Relaxed structures from a DFT study of MoO2(C2H5)Cl adsorbed on Mo(110)

They can include metastable forms and reference structures, such as a clean host or a free molecule. Learned potentials proposed many of the starting structures, and made any amorphous part.

A slab (C2ClH5Mo65O2), relaxed in rev-vdW-DF2 with the first 32 atoms held:
75
Lattice="10.9074 0 0 -3.6358 10.2836 0 0 0 25" pbc="T T F"
Mo 0 0 6
Mo 2.727 0 6
Mo 5.454 0 6
Mo 8.181 0 6
Mo -0.909 2.571 6
Mo 1.818 2.571 6
Mo 4.545 2.571 6
Mo 7.272 2.571 6
Mo -1.818 5.142 6
Mo 0.909 5.142 6
Mo 3.636 5.142 6
Mo 6.363 5.142 6
Mo -2.727 7.713 6
Mo 0 7.713 6
Mo 2.727 7.713 6
Mo 5.454 7.713 6
Mo 0.909 1.285 8.226
Mo 3.636 1.285 8.226
Mo 6.363 1.285 8.226
Mo 9.089 1.285 8.226
Mo 0 3.856 8.226
Mo 2.727 3.856 8.226
Mo 5.454 3.856 8.226
Mo 8.181 3.856 8.226
Mo -0.909 6.427 8.226
Mo 1.818 6.427 8.226
Mo 4.545 6.427 8.226
Mo 7.272 6.427 8.226
Mo -1.818 8.998 8.226
Mo 0.909 8.998 8.226
Mo 3.636 8.998 8.226
Mo 6.363 8.998 8.226
Mo 0.008 0.036 10.442
Mo 3.609 5.111 10.424
Mo 8.196 0.007 10.468
Mo -0.912 2.596 10.452
Mo 1.816 2.573 10.469
Mo 4.564 2.551 10.45
Mo 7.28 2.566 10.468
Mo 6.362 5.127 10.473
Mo 0.885 5.154 10.45
Mo 9.069 5.158 10.483
Mo 0.002 7.706 10.466
Mo 2.719 7.711 10.479
Mo 5.467 7.706 10.487
Mo 8.169 7.723 10.469
Mo -0.902 10.281 10.452
Mo 1.83 10.281 10.465
Mo 2.712 3.846 12.541
Mo 4.481 6.336 12.536
Mo 0.928 1.306 12.555
Mo 3.66 1.306 12.627
Mo 6.336 1.286 12.595
Mo 8.26 3.785 12.589
Mo 0.008 3.887 12.623
Mo -0.869 6.429 12.594
Mo -1.799 9.016 12.596
Mo 0.826 9.069 12.586
Mo 6.454 9.076 12.637
Mo 9.036 1.276 12.681
Mo 5.496 3.854 12.685
Mo 1.809 6.472 12.703
Mo 3.604 8.962 12.688
Mo 7.253 6.471 12.825
O 5.722 5.472 14.003
O 3.3 7.323 13.977
Mo 5.505 7.541 14.463
H 8.184 6.445 14.912
Cl 5.529 10.052 14.904
C 7.466 7.216 15.315
H -2.856 8.121 15.522
C 6.724 6.672 16.534
H 6.699 5.576 16.574
H 5.627 6.986 16.569
H 7.119 7.077 17.476

A slab (C2ClH5Mo65O2), relaxed in rev-vdW-DF2 with the first 32 atoms held:
75
Lattice="10.9074 0 0 -3.6358 10.2836 0 0 0 25" pbc="T T F"
Mo 0 0 6
Mo 2.727 0 6
Mo 5.454 0 6
Mo 8.181 0 6
Mo -0.909 2.571 6
Mo 1.818 2.571 6
Mo 4.545 2.571 6
Mo 7.272 2.571 6
Mo -1.818 5.142 6
Mo 0.909 5.142 6
Mo 3.636 5.142 6
Mo 6.363 5.142 6
Mo -2.727 7.713 6
Mo 0 7.713 6
Mo 2.727 7.713 6
Mo 5.454 7.713 6
Mo 0.909 1.285 8.226
Mo 3.636 1.285 8.226
Mo 6.363 1.285 8.226
Mo 9.089 1.285 8.226
Mo 0 3.856 8.226
Mo 2.727 3.856 8.226
Mo 5.454 3.856 8.226
Mo 8.181 3.856 8.226
Mo -0.909 6.427 8.226
Mo 1.818 6.427 8.226
Mo 4.545 6.427 8.226
Mo 7.272 6.427 8.226
Mo -1.818 8.998 8.226
Mo 0.909 8.998 8.226
Mo 3.636 8.998 8.226
Mo 6.363 8.998 8.226
Mo -0.9 2.604 10.441
Mo 3.653 5.119 10.45
Mo -1.82 5.165 10.446
Mo -0.024 7.722 10.446
Mo 2.704 7.686 10.424
Mo 10.896 0.013 10.475
Mo 1.823 2.568 10.457
Mo 4.559 2.566 10.472
Mo 7.283 2.574 10.472
Mo 0.909 5.144 10.47
Mo 6.369 5.138 10.467
Mo 5.453 7.698 10.468
Mo 8.163 7.729 10.483
Mo -0.907 10.279 10.468
Mo 1.808 10.275 10.471
Mo 4.554 10.281 10.487
Mo 1.8 6.423 12.536
Mo 3.582 8.913 12.54
Mo 0.919 1.301 12.615
Mo 3.574 1.364 12.585
Mo 0.006 3.867 12.559
Mo 2.741 3.879 12.629
Mo 5.411 3.889 12.601
Mo 7.361 6.36 12.586
Mo -0.893 6.457 12.625
Mo -1.762 8.996 12.59
Mo 6.33 1.287 12.723
Mo 9.156 1.325 12.65
Mo 8.144 3.846 12.657
Mo 4.589 6.423 12.682
Mo 0.916 9.056 12.7
Mo 6.37 9.033 12.827
O 4.824 8.035 14.001
O 2.4 9.892 13.985
Mo 4.597 10.094 14.472
H 7.304 9.04 14.68
Cl 7.861 2.269 14.85
H 0.493 1.284 15.087
C 6.579 9.73 15.267
C 0.16 0.56 15.862
H 6.252 9.011 16.055
H 1.068 0.185 16.365
H 10.491 1.153 16.59

A slab (C2ClH5Mo65O2), relaxed in rev-vdW-DF2 with the first 32 atoms held:
75
Lattice="10.9074 0 0 -3.6358 10.2836 0 0 0 25" pbc="T T F"
Mo 0 0 6
Mo 2.727 0 6
Mo 5.454 0 6
Mo 8.181 0 6
Mo -0.909 2.571 6
Mo 1.818 2.571 6
Mo 4.545 2.571 6
Mo 7.272 2.571 6
Mo -1.818 5.142 6
Mo 0.909 5.142 6
Mo 3.636 5.142 6
Mo 6.363 5.142 6
Mo -2.727 7.713 6
Mo 0 7.713 6
Mo 2.727 7.713 6
Mo 5.454 7.713 6
Mo 0.909 1.285 8.226
Mo 3.636 1.285 8.226
Mo 6.363 1.285 8.226
Mo 9.089 1.285 8.226
Mo 0 3.856 8.226
Mo 2.727 3.856 8.226
Mo 5.454 3.856 8.226
Mo 8.181 3.856 8.226
Mo -0.909 6.427 8.226
Mo 1.818 6.427 8.226
Mo 4.545 6.427 8.226
Mo 7.272 6.427 8.226
Mo -1.818 8.998 8.226
Mo 0.909 8.998 8.226
Mo 3.636 8.998 8.226
Mo 6.363 8.998 8.226
Mo 8.209 0.025 10.45
Mo 1.812 2.553 10.447
Mo 0.881 5.103 10.419
Mo 3.615 5.139 10.448
Mo 9.069 5.137 10.45
Mo 4.534 2.582 10.459
Mo 7.251 2.581 10.478
Mo 9.996 2.562 10.47
Mo 6.352 5.144 10.47
Mo -2.723 7.715 10.474
Mo 0.013 7.697 10.487
Mo 2.748 7.721 10.467
Mo 5.459 7.746 10.471
Mo -3.611 10.279 10.455
Mo -0.896 10.277 10.46
Mo 1.821 10.282 10.481
Mo 0.914 1.242 12.609
Mo 3.622 1.303 12.586
Mo 9.101 1.267 12.567
Mo 6.346 1.351 12.605
Mo -0.006 3.822 12.557
Mo 2.752 3.837 12.616
Mo 8.171 3.871 12.615
Mo 1.705 6.309 12.626
Mo 7.397 6.388 12.596
Mo -1.819 9.005 12.608
Mo 5.499 3.879 12.663
Mo 4.585 6.425 12.651
Mo -0.906 6.478 12.681
Mo 6.346 8.96 12.71
Mo 0.926 9.086 12.71
Mo 3.645 9.074 12.661
O 4.884 8.066 14.027
O 2.243 9.221 14.279
Mo 2.901 7.343 14.448
Cl 4.125 4.894 14.736
C 0.669 6.328 14.716
H -0.367 6.823 14.692
H -0.073 4.275 14.982
H 1.072 7.128 15.429
C 0.551 5.024 15.518
H 1.527 4.555 15.704
H 0.049 5.181 16.489

A slab (C2ClH5Mo65O2), relaxed in rev-vdW-DF2 with the first 32 atoms held:
75
Lattice="10.9074 0 0 -3.6358 10.2836 0 0 0 25" pbc="T T F"
Mo 0 0 6
Mo 2.727 0 6
Mo 5.454 0 6
Mo 8.181 0 6
Mo -0.909 2.571 6
Mo 1.818 2.571 6
Mo 4.545 2.571 6
Mo 7.272 2.571 6
Mo -1.818 5.142 6
Mo 0.909 5.142 6
Mo 3.636 5.142 6
Mo 6.363 5.142 6
Mo -2.727 7.713 6
Mo 0 7.713 6
Mo 2.727 7.713 6
Mo 5.454 7.713 6
Mo 0.909 1.285 8.226
Mo 3.636 1.285 8.226
Mo 6.363 1.285 8.226
Mo 9.089 1.285 8.226
Mo 0 3.856 8.226
Mo 2.727 3.856 8.226
Mo 5.454 3.856 8.226
Mo 8.181 3.856 8.226
Mo -0.909 6.427 8.226
Mo 1.818 6.427 8.226
Mo 4.545 6.427 8.226
Mo 7.272 6.427 8.226
Mo -1.818 8.998 8.226
Mo 0.909 8.998 8.226
Mo 3.636 8.998 8.226
Mo 6.363 8.998 8.226
Mo 7.253 2.536 10.419
Mo 4.518 2.582 10.448
Mo 0.027 7.733 10.441
Mo 2.751 7.72 10.448
Mo 4.562 10.262 10.445
Mo 2.723 0.006 10.454
Mo 5.455 0 10.467
Mo 10.901 0.001 10.466
Mo 1.805 2.585 10.475
Mo 9.991 2.558 10.468
Mo 3.63 5.147 10.465
Mo 6.352 5.136 10.47
Mo -1.82 5.151 10.495
Mo 0.907 5.158 10.467
Mo -2.71 7.706 10.474
Mo 5.477 7.7 10.482
Mo 6.36 1.263 12.535
Mo 8.114 3.757 12.538
Mo 1.006 1.248 12.586
Mo 3.65 1.305 12.631
Mo 2.77 3.824 12.598
Mo 4.455 6.484 12.587
Mo -1.804 9.024 12.601
Mo 0.915 9.02 12.565
Mo 3.662 9.019 12.622
Mo 6.351 9.039 12.592
Mo 9.143 1.3 12.697
Mo -0.032 3.859 12.728
Mo 5.427 3.896 12.678
Mo 1.833 6.395 12.652
Mo -0.87 6.542 12.653
Mo 7.319 6.425 12.816
O 9.421 2.948 13.989
O 6.873 4.652 13.994
Mo 8.893 5.1 14.467
Cl 0.429 5.594 14.829
H 7.006 7.302 14.887
C 7.955 6.859 15.311
H -2.288 7.702 15.537
H 6.603 5.624 16.54
C 7.64 5.981 16.52
H 8.268 5.029 16.561
H 7.89 6.475 17.469

A slab (C2ClH5Mo65O2), relaxed in rev-vdW-DF2 with the first 32 atoms held:
75
Lattice="10.9074 0 0 -3.6358 10.2836 0 0 0 25" pbc="T T F"
Mo 0 0 6
Mo 2.727 0 6
Mo 5.454 0 6
Mo 8.181 0 6
Mo -0.909 2.571 6
Mo 1.818 2.571 6
Mo 4.545 2.571 6
Mo 7.272 2.571 6
Mo -1.818 5.142 6
Mo 0.909 5.142 6
Mo 3.636 5.142 6
Mo 6.363 5.142 6
Mo -2.727 7.713 6
Mo 0 7.713 6
Mo 2.727 7.713 6
Mo 5.454 7.713 6
Mo 0.909 1.285 8.226
Mo 3.636 1.285 8.226
Mo 6.363 1.285 8.226
Mo 9.089 1.285 8.226
Mo 0 3.856 8.226
Mo 2.727 3.856 8.226
Mo 5.454 3.856 8.226
Mo 8.181 3.856 8.226
Mo -0.909 6.427 8.226
Mo 1.818 6.427 8.226
Mo 4.545 6.427 8.226
Mo 7.272 6.427 8.226
Mo -1.818 8.998 8.226
Mo 0.909 8.998 8.226
Mo 3.636 8.998 8.226
Mo 6.363 8.998 8.226
Mo 3.658 5.17 10.43
Mo 8.179 7.692 10.446
Mo 7.26 10.253 10.444
Mo 5.441 0.003 10.473
Mo -0.902 2.555 10.465
Mo 1.816 2.566 10.483
Mo 4.561 2.583 10.467
Mo 7.273 2.574 10.468
Mo -1.81 5.129 10.473
Mo 6.386 5.134 10.452
Mo 0.902 5.153 10.474
Mo -0.007 7.716 10.466
Mo 2.706 7.73 10.452
Mo 5.451 7.711 10.469
Mo -0.918 10.281 10.47
Mo 4.536 10.282 10.455
Mo 2.776 3.943 12.531
Mo 4.563 6.434 12.541
Mo 6.435 1.214 12.59
Mo 9.079 1.286 12.621
Mo 8.173 3.851 12.598
Mo 7.258 6.397 12.618
Mo -1 6.502 12.588
Mo 0.96 8.956 12.602
Mo 3.627 8.978 12.627
Mo 6.36 9.009 12.564
Mo 0.84 1.286 12.669
Mo 3.668 1.266 12.721
Mo 5.44 3.794 12.694
Mo 0.004 3.867 12.736
Mo 1.763 6.42 12.688
Mo -1.785 9.015 12.655
O 3.945 2.959 13.978
O 1.485 4.758 14
Mo 1.811 2.712 14.505
Cl 2.259 0.251 14.823
H 9.48 3.941 15.436
C 0.336 2.83 16.038
H -0.139 4.962 16.108
H -0.156 1.855 16.186
C -0.636 3.985 16.208
H 1.156 2.889 16.807
H -1.146 3.964 17.187
